Relaxed point defects in ZrHfN2BrI (P21/m)

Each is one defect in a periodic cell, named by the atoms that it adds and removes. Nearby atoms may have rearranged, and its site needn't be the most stable one. Unless it was free, the lattice is the bulk crystal's, which may come from another functional.

C in place of one N atom (Br8CHf8I8N15Zr8, charge -1), loosely relaxed in r2SCAN+rVV10:
48
Lattice="7.2938 -8.1995 0.0188 -7.2938 -8.1995 -0.0188 -7.052 0 -9.2149" pbc="T T T"
N -4.341 -13.328 -8.981
N -11.635 -9.217 -8.999
N -4.351 -9.246 -8.97
N -4.35 -5.101 -8.971
N -7.926 -13.306 -8.907
N -7.934 -9.218 -8.91
N -0.632 -9.24 -8.89
N -7.933 -5.128 -8.909
Hf -7.938 -11.274 -8.359
Zr -4.341 -11.271 -8.361
Zr -11.649 -7.173 -8.382
Hf -7.92 -7.174 -8.355
Zr -4.305 -7.174 -8.381
Hf -0.671 -7.174 -8.362
Hf -7.938 -3.073 -8.358
Zr -4.339 -3.075 -8.362
Br -6.177 -11.276 -6.288
Br -6.174 -7.177 -6.281
Br 1.13 -7.177 -6.27
Br -6.166 -3.082 -6.287
I -2.506 -11.252 -6.024
I -9.789 -7.158 -6.047
I -2.488 -7.154 -6.036
I -2.49 -3.056 -6.026
I -4.564 -13.31 -3.191
I -4.528 -9.223 -3.184
I 2.728 -9.247 -3.175
I -4.551 -5.137 -3.179
Br -8.174 -9.268 -2.955
Br -0.874 -13.278 -2.935
Br -0.883 -9.224 -2.927
Br -0.876 -5.122 -2.924
Zr -2.707 -13.329 -0.872
Hf 0.88 -13.321 -0.86
Hf -6.411 -9.223 -0.881
Hf 0.902 -9.221 -0.857
Zr 4.584 -9.216 -0.853
Hf 0.901 -5.125 -0.856
Zr -2.705 -9.219 -0.845
Zr -2.704 -5.124 -0.846
N 0.892 -11.273 -0.309
N -6.398 -7.172 -0.342
N 0.889 -7.172 -0.323
C 4.571 -7.173 -0.287
N 0.893 -3.071 -0.308
N -2.712 -11.25 -0.216
N -2.71 -7.173 -0.227
N -2.714 -3.096 -0.213

C in place of one N atom (Br8CHf8I8N15Zr8, charge +1, atomic moments summing to 1.3 μB), loosely relaxed in r2SCAN+rVV10:
48
Lattice="7.2938 -8.1995 0.0188 -7.2938 -8.1995 -0.0188 -7.052 0 -9.2149" pbc="T T T"
N -4.329 -13.32 -8.986
N -11.623 -9.225 -9.002
N -4.349 -9.236 -8.974
N -4.343 -5.114 -8.979
N -7.926 -13.31 -8.913
N -7.945 -9.223 -8.919
N -0.637 -9.225 -8.894
N -7.946 -5.12 -8.919
Zr -11.61 -7.172 -8.376
Zr -4.452 -7.177 -8.35
Hf -7.927 -11.264 -8.329
Zr -4.354 -11.28 -8.334
Hf -7.961 -7.173 -8.347
Hf -0.528 -7.165 -8.333
Hf -7.929 -3.079 -8.331
Zr -4.35 -3.067 -8.335
Br -6.168 -11.241 -6.276
Br -6.206 -7.158 -6.265
Br 1.153 -7.129 -6.254
Br -6.17 -3.052 -6.275
I -9.787 -7.192 -6.053
I -2.494 -7.196 -6.107
I -2.49 -11.277 -6.025
I -2.496 -3.112 -6.028
I -4.543 -13.307 -3.181
I -4.566 -9.203 -3.199
I 2.736 -9.201 -3.16
I -4.546 -5.103 -3.203
Br -0.887 -13.311 -2.928
Br -8.169 -9.291 -2.944
Br -0.874 -9.259 -2.942
Br -0.884 -5.14 -2.94
Hf 0.908 -13.305 -0.89
Zr -2.703 -13.239 -0.864
Hf -6.387 -9.234 -0.903
Zr -2.707 -9.214 -0.878
Hf 0.876 -9.235 -0.882
Zr -2.709 -5.129 -0.876
Hf 0.878 -5.111 -0.883
Zr 4.581 -9.303 -0.844
N 0.893 -11.274 -0.299
N -6.372 -7.171 -0.345
N -2.71 -7.172 -0.253
N 0.864 -7.173 -0.318
N 0.891 -3.072 -0.296
N -2.708 -11.261 -0.228
C 4.58 -7.172 -0.188
N -2.71 -3.082 -0.23

C in place of one N atom (Br8CHf8I8N15Zr8, charge +3), loosely relaxed in r2SCAN+rVV10:
48
Lattice="7.2938 -8.1995 0.0188 -7.2938 -8.1995 -0.0188 -7.052 0 -9.2149" pbc="T T T"
N -4.362 -5.064 -9.1
N -4.33 -13.309 -8.993
N -11.597 -9.213 -8.985
N -4.302 -9.157 -8.995
N -7.943 -5.106 -8.964
N -7.917 -9.167 -8.878
N -0.626 -9.267 -8.831
Zr -4.411 -7.072 -8.383
Zr -4.376 -11.288 -8.325
Hf -7.968 -11.036 -8.277
Zr -11.558 -7.18 -8.296
Hf -7.934 -7.108 -8.334
Hf -7.919 -3.111 -8.305
Zr -4.344 -3.068 -8.326
Hf -0.454 -7.447 -8.025
Br -6.181 -11.108 -6.257
Br -6.111 -6.942 -6.335
Br -6.163 -3.039 -6.276
I -2.526 -11.408 -6.053
Br 1.266 -7.325 -6.083
I -9.698 -7.294 -6.02
I -2.539 -7.321 -6.015
I -2.51 -3.289 -6.031
I -4.705 -13.603 -3.368
I -4.557 -9.519 -3.16
I -4.607 -5.462 -3.158
I 2.78 -9.553 -3.13
Br -0.817 -12.944 -2.966
Br -0.948 -4.882 -2.967
Br -0.849 -8.984 -2.909
Br -8.173 -8.757 -2.83
Zr -2.917 -13.039 -1.224
Hf 0.842 -5.069 -0.955
Hf 0.973 -13.408 -0.908
Hf -6.356 -9.222 -0.873
Zr -2.721 -9.164 -0.898
Hf 0.919 -9.196 -0.887
Zr -2.708 -5.116 -0.895
Zr 4.605 -9.311 -0.799
N 0.894 -7.155 -0.332
N 0.886 -3.05 -0.308
N 0.769 -11.379 -0.224
N -2.654 -11.236 -0.234
N -6.367 -7.162 -0.163
N -2.698 -7.151 -0.227
N -2.718 -3.055 -0.238
C 4.91 -6.741 -0.14
N -1.435 -14.038 -0.026

C in place of one N atom (Br8CHf8I8N15Zr8, atomic moments summing to 0.7 μB), relaxed in r2SCAN+rVV10:
48
Lattice="7.2938 -8.1995 0.0188 -7.2938 -8.1995 -0.0188 -7.052 0 -9.2149" pbc="T T T"
N -4.339 -13.33 -8.98
N -11.632 -9.218 -9
N -4.334 -9.239 -8.973
N -4.341 -5.11 -8.973
N -7.929 -13.308 -8.907
N -7.937 -9.218 -8.913
N -0.655 -9.227 -8.898
N -7.936 -5.128 -8.911
Zr -4.338 -11.281 -8.353
Zr -11.634 -7.173 -8.371
Zr -4.35 -7.176 -8.356
Hf -7.945 -3.078 -8.353
Zr -4.345 -3.067 -8.357
Hf -7.931 -11.266 -8.349
Hf -7.936 -7.174 -8.342
Hf -0.628 -7.163 -8.337
Br -6.174 -11.27 -6.288
Br -6.19 -7.174 -6.273
Br 1.142 -7.166 -6.26
Br -6.176 -3.073 -6.293
I -2.49 -11.247 -6.036
I -9.79 -7.173 -6.048
I -2.488 -7.176 -6.044
I -2.49 -3.082 -6.036
I -4.565 -13.304 -3.179
I -4.554 -9.215 -3.181
I 2.72 -9.234 -3.18
I -4.551 -5.12 -3.188
Br -8.156 -9.283 -2.961
Br -0.87 -13.264 -2.925
Br -0.871 -9.22 -2.923
Br -0.878 -5.131 -2.924
Zr -2.706 -13.31 -0.853
Hf 0.895 -13.318 -0.871
Zr 4.579 -9.258 -0.878
Hf -6.406 -9.216 -0.889
Zr -2.705 -9.212 -0.862
Hf 0.896 -9.218 -0.864
Zr -2.707 -5.135 -0.862
Hf 0.891 -5.124 -0.865
N 0.896 -11.269 -0.301
N -6.397 -7.17 -0.334
N 0.888 -7.172 -0.311
C 4.577 -7.182 -0.279
N 0.887 -3.067 -0.3
N -2.71 -11.257 -0.235
N -2.71 -7.175 -0.231
N -2.713 -3.101 -0.239

C in place of one N atom (Br8CHf8I8N15Zr8, charge +2, atomic moments summing to 0.6 μB), loosely relaxed in r2SCAN+rVV10:
48
Lattice="7.2938 -8.1995 0.0188 -7.2938 -8.1995 -0.0188 -7.052 0 -9.2149" pbc="T T T"
N -4.36 -5.052 -9.103
N -4.368 -13.323 -8.993
N -11.589 -9.225 -8.98
N -4.292 -9.154 -8.996
N -7.949 -5.112 -8.967
N -7.915 -9.169 -8.86
N -0.622 -9.283 -8.829
Zr -4.378 -11.3 -8.361
Zr -4.309 -7.06 -8.39
Hf -7.974 -11.053 -8.281
Zr -11.567 -7.173 -8.303
Hf -7.913 -7.104 -8.334
Hf -7.938 -3.117 -8.321
Zr -4.347 -3.069 -8.331
Hf -0.47 -7.437 -8.062
Br -6.082 -6.925 -6.35
Br -6.183 -11.131 -6.264
Br -6.18 -3.033 -6.282
I -2.536 -11.397 -6.058
Br 1.262 -7.239 -6.099
I -9.693 -7.283 -6.015
I -2.522 -7.298 -5.995
I -2.52 -3.242 -6.02
I -4.702 -13.566 -3.349
I -4.528 -9.502 -3.156
I 2.778 -9.509 -3.117
I -4.664 -5.454 -3.123
Br -0.843 -12.909 -2.991
Br -0.963 -4.912 -2.962
Br -0.843 -8.978 -2.898
Br -8.139 -8.897 -2.873
Zr -2.891 -13.073 -1.175
Hf 0.838 -13.439 -0.878
Hf -6.354 -9.24 -0.868
Zr -2.716 -9.165 -0.881
Hf 0.926 -9.172 -0.861
Zr -2.735 -5.116 -0.886
Hf 0.848 -5.086 -0.944
Zr 4.626 -9.253 -0.804
N 0.906 -7.148 -0.333
N 0.885 -3.059 -0.303
N 0.756 -11.382 -0.231
N -2.654 -11.231 -0.232
N -6.354 -7.208 -0.163
N -2.698 -7.151 -0.216
C 4.913 -6.812 -0.178
N -2.726 -3.059 -0.246
N -1.376 -14.014 -0.046
